Relaxed structures: RbAgCuBr4

The Ag and Cu atoms of RbAgCuBr4 were arranged in different patterns on the sites that they share. All patterns used one cell of 14 atoms with 4 of these sites, and the atoms and the lattice relaxed.

RbAgCuBr4 (I-4m2), relaxed in r2SCAN (our DFT code):
{"group": "I-4m2", "cell": {"a": 7.237, "c": 9.334}, "sites": [["Ag", "2b", 0, 0, 0.5], ["Br", "8g", 0.239, 0.239, 0], ["Cu", "2a", 0, 0, 0], ["Rb", "2d", 0, 0.5, 0.75]]}

RbAgCuBr4 (I-4m2), relaxed in PBEsol (Quantum ESPRESSO):
{"group": "I-4m2", "cell": {"a": 7.135, "c": 9.352}, "sites": [["Ag", "2b", 0, 0, 0.5], ["Br", "8g", 0.24, 0.24, 0], ["Cu", "2a", 0, 0, 0], ["Rb", "2d", 0, 0.5, 0.75]]}

RbAgCuBr4 (P42/mmc), unstable to distortion according to a learned potential, relaxed in PBEsol (Quantum ESPRESSO):
{"group": "P4_2/mmc", "cell": {"a": 7.133, "c": 9.329}, "sites": [["Ag", "2e", 0, 0, 0.25], ["Br", "8n", 0.26, 0.26, 0.25], ["Cu", "2f", 0.5, 0.5, 0.25], ["Rb", "2d", 0, 0.5, 0.5]]}

RbAgCuBr4 (P4/nmm), unstable to distortion according to a learned potential, relaxed in PBEsol (Quantum ESPRESSO):
{"group": "P4/nmm", "origin": 2, "cell": {"a": 7.15, "c": 9.316}, "sites": [["Ag", "2b", 0.25, 0.75, 0.5], ["Br", "4d", 0, 0, 0], ["Br", "4e", 0, 0, 0.5], ["Cu", "2a", 0.25, 0.75, 0], ["Rb", "2c", 0.25, 0.25, 0.7535]]}
